Relaxed point defects in RbKO (Pnma)

Each is one defect in a periodic cell, named by the atoms that it adds and removes. Nearby atoms may have rearranged, and its site needn't be the most stable one. Unless it was free, the lattice is the bulk crystal's, which may come from another functional.

K in place of one O atom (K17O15Rb16, charge -1, atomic moments summing to 1.4 μB), relaxed in r2SCAN:
48
Lattice="-7.1473 0 8.0896 -7.1473 0 -8.0896 -7.1473 -8.8263 0" pbc="T T T"
K -9.868 -3.528 -7.491
K -14.007 -7.608 -6.959
Rb -10.614 -5.622 -5.09
O -15.891 -7.72 -5.043
O -8.811 -3.334 -4.93
K -13.215 -7.715 -4.211
K -15.213 -5.541 -3.674
K -8.246 -1.033 -3.585
K -7.904 -5.333 -3.438
O -12.495 -5.501 -2.954
O -5.529 -1.092 -2.954
Rb -17.554 -7.52 -2.678
Rb -10.396 -3.407 -2.567
Rb -10.445 -7.613 -2.505
Rb -14.071 -3.648 -1.481
Rb -6.95 -2.938 -1.539
Rb -14.174 -7.747 -1.239
O -8.984 -5.688 -0.972
O -16.183 -5.556 -0.962
K -11.837 -1.16 -0.953
O -1.827 -1.156 -0.951
O -9.036 -1.094 -0.933
K -4.473 -1.019 -0.625
K -11.649 -5.625 -0.532
K -16.867 -7.789 0.6
K -9.746 -7.798 0.63
O -5.308 -3.032 0.721
O -12.579 -3.665 0.797
K -10.14 -2.843 0.786
O -12.382 -7.761 0.895
Rb -7.63 -4.606 1.09
Rb -14.577 -1.799 1.217
Rb -14.457 -5.622 1.462
Rb -7.246 -1.042 1.469
Rb -10.83 -5.487 2.548
Rb -3.694 -1.188 2.562
O -8.9 -3.302 3.152
K -5.86 -3.524 3.326
Rb -10.654 -0.956 3.271
O -15.731 -7.728 3.422
K -13.02 -7.741 3.435
K -13.057 -3.175 3.404
K -7.939 -1.391 4.63
O -5.355 -1.294 4.645
O -12.438 -5.386 4.712
Rb -10.421 -3.389 5.502
Rb -14.456 -7.821 6.181
K -11.928 -5.355 7.342

K in place of one O atom (K17O15Rb16, charge +2, atomic moments summing to 0.5 μB), relaxed in r2SCAN:
48
Lattice="-7.1473 0 8.0896 -7.1473 0 -8.0896 -7.1473 -8.8263 0" pbc="T T T"
K -9.736 -3.298 -7.519
Rb -7.308 -1.658 -6.489
Rb -10.77 -5.425 -5.386
O -15.856 -7.725 -5.03
O -8.79 -3.343 -4.861
K -13.157 -7.723 -4.518
K -15.252 -5.491 -3.407
K -8.171 -5.504 -3.423
K -8.086 -1.132 -3.399
O -12.558 -5.454 -3.248
O -5.397 -1.164 -3.249
Rb -17.539 -7.732 -2.728
Rb -10.428 -7.735 -2.609
Rb -10.445 -3.301 -2.62
Rb -14.186 -7.715 -1.482
Rb -6.974 -3.376 -1.379
Rb -14.122 -3.276 -1.382
O -16.171 -5.478 -0.863
O -9.034 -1.139 -0.866
O -8.928 -5.644 -0.689
K -11.805 -5.484 -0.703
K -11.687 -1.161 -0.674
K -4.67 -1.139 -0.694
O -1.792 -0.975 -0.69
K -10.26 -7.722 0.592
K -9.737 -3.323 0.572
K -16.541 -7.724 0.672
O -12.723 -7.727 0.669
K -7.622 -7.722 0.697
O -12.365 -3.338 0.846
O -5.215 -3.299 0.847
Rb -14.427 -5.432 1.364
Rb -7.284 -1.196 1.356
Rb -7.31 -4.964 1.613
Rb -10.75 -5.451 2.69
Rb -10.762 -1.189 2.702
Rb -3.585 -1.165 2.688
K -13.185 -7.731 3.157
O -8.793 -3.272 3.228
O -15.908 -7.727 3.276
K -13.098 -3.446 3.555
K -5.945 -3.169 3.554
K -8.155 -1.121 4.673
O -12.494 -5.591 4.88
O -5.339 -1.028 4.88
Rb -10.451 -3.301 5.469
Rb -13.81 -7.718 6.055
K -11.67 -5.465 7.409

One Rb vacancy (K32O32Rb31, charge -1), relaxed in r2SCAN:
95
Lattice="7.1473 -8.8263 8.0896 -7.1473 -8.8263 8.0896 7.1473 -8.8263 -8.0896" pbc="T T T"
Rb 6.959 -9.922 -6.618
O 5.488 -12.089 -4.888
O 5.456 -7.723 -4.883
K 8.186 -12.155 -4.679
K 6.269 -9.745 -3.203
Rb 3.779 -12.094 -2.662
Rb 3.733 -7.726 -2.642
Rb 7.306 -12.186 -1.403
O 5.269 -14.36 -0.857
O 5.128 -10.036 -0.84
K 2.54 -14.337 -0.635
K 9.699 -14.341 -0.624
K 2.472 -9.956 -0.639
K 2.474 -5.493 -0.641
K 4.659 -7.724 0.477
K 4.626 -16.547 0.612
K 11.747 -16.548 0.632
K 4.61 -12.156 0.637
O 9.044 -16.552 0.826
O 1.867 -12.151 0.835
O 9.03 -12.102 0.798
O 1.879 -7.725 0.817
O 1.868 -3.303 0.834
O 1.909 -16.552 0.865
Rb 7.007 -9.784 1.245
Rb 6.997 -18.752 1.389
Rb 6.997 -14.347 1.388
Rb -0.18 -9.945 1.383
Rb -0.179 -5.501 1.383
Rb -0.187 -14.35 1.473
Rb 3.423 -18.758 2.595
Rb 3.421 -14.339 2.595
Rb 3.43 -9.904 2.603
Rb 3.43 -5.541 2.602
Rb 10.634 -18.764 2.699
Rb 10.635 -14.332 2.701
O 5.448 -7.723 3.137
O 5.474 -20.966 3.2
O 5.5 -16.549 3.177
O -1.66 -12.182 3.2
O 5.475 -12.132 3.2
O -1.643 -7.724 3.206
K 8.18 -20.999 3.379
K 8.208 -16.55 3.396
K 1.038 -12.117 3.412
K 8.181 -12.101 3.377
K 1.046 -7.724 3.401
K 1.062 -16.55 3.499
K 6.108 -9.924 4.632
K 6.112 -18.773 4.658
K 6.112 -14.326 4.656
K -1.042 -9.942 4.652
K -1.043 -5.505 4.651
O 1.8 -18.826 4.802
O 1.798 -14.273 4.802
O 8.811 -18.756 4.859
K -0.879 -14.53 4.888
O 8.811 -14.344 4.857
O 1.686 -9.904 4.887
O 1.686 -5.543 4.886
Rb 3.733 -20.948 5.439
Rb 3.768 -16.55 5.393
Rb -3.372 -12.178 5.427
Rb 3.732 -12.155 5.439
Rb -3.392 -7.725 5.423
Rb 3.745 -7.726 5.426
Rb 7.301 -21.007 6.678
Rb 7.308 -16.549 6.663
Rb 0.156 -12.088 6.688
Rb 7.3 -12.093 6.677
Rb 0.181 -7.721 6.671
O 5.266 -23.177 7.246
O 5.249 -18.742 7.232
O 5.249 -14.35 7.23
O -1.878 -9.906 7.234
O 5.266 -9.916 7.246
O -2.017 -14.235 7.253
K 2.438 -18.619 7.404
K 2.436 -14.48 7.402
K -4.608 -9.938 7.456
K 2.551 -9.934 7.466
K 4.583 -20.937 8.693
K 4.646 -16.547 8.724
K 4.583 -12.16 8.694
K -2.537 -12.115 8.727
O 1.883 -12.177 8.888
O 2.014 -16.549 9.12
Rb -0.14 -14.491 9.337
Rb 3.386 -18.733 10.727
Rb 3.383 -14.366 10.726
K 1.013 -16.55 11.574
K -1.041 -14.348 12.722
O 1.676 -18.752 12.999
O 1.675 -14.348 12.999
Rb 0.156 -16.549 14.836
